Relaxed crystal structures

Fe3CoAlSi3 (R3), relaxed in r2SCAN:
{"group": "R3", "cell": {"a": 6.278, "c": 7.87}, "sites": [["Co", "3a", 0, 0, 0.142], ["Al", "3a", 0, 0, 0.8475], ["Fe", "9b", 0.347, 0.43, 0.2761], ["Si", "9b", 0.9552, 0.2335, 0.3753]]}

Fe3Al2Si3 (P-4n2), relaxed in r2SCAN:
{"group": "P-4n2", "cell": {"a": 5.465, "c": 13.025}, "sites": [["Fe", "2a", 0, 0, 0], ["Fe", "2c", 0, 0.5, 0.25], ["Fe", "4e", 0, 0, 0.3283], ["Fe", "4h", 0, 0.5, 0.583], ["Si", "4f", 0.3253, 0.1747, 0.25], ["Si", "8i", 0.2202, 0.3436, 0.057], ["Al", "8i", 0.1917, 0.1613, 0.8465]]}

Ta3Fe4AlSb2 (P3m1), relaxed in r2SCAN:
{"group": "P3m1", "cell": {"a": 4.155, "c": 10.309}, "sites": [["Al", "1a", 0, 0, 0], ["Fe", "1a", 0, 0, 0.2513], ["Ta", "1a", 0, 0, 0.5095], ["Sb", "1c", "2/3", "1/3", 0.3462], ["Fe", "1c", "2/3", "1/3", 0.5898], ["Ta", "1c", "2/3", "1/3", 0.8449], ["Fe", "1c", "2/3", "1/3", 0.0859], ["Sb", "1b", "1/3", "2/3", 0.6795], ["Fe", "1b", "1/3", "2/3", 0.9321], ["Ta", "1b", "1/3", "2/3", 0.1713]]}

Fe2RuAl2Si3 (P-1), relaxed in r2SCAN:
{"group": "P-1", "cell": {"a": 4.662, "b": 6.348, "c": 7.584, "alpha": 101.56, "beta": 106.13, "gamma": 101.72}, "sites": [["Fe", "2i", 0.1355, 0.3215, 0.0576], ["Fe", "2i", 0.0429, 0.2936, 0.4184], ["Ru", "2i", 0.3723, 0.0282, 0.2323], ["Al", "2i", 0.4071, 0.6709, 0.0358], ["Al", "2i", 0.0557, 0.6417, 0.2697], ["Si", "2i", 0.5409, 0.4268, 0.3484], ["Si", "2i", 0.8282, 0.0221, 0.1182], ["Si", "2i", 0.2646, 0.0377, 0.5256]]}
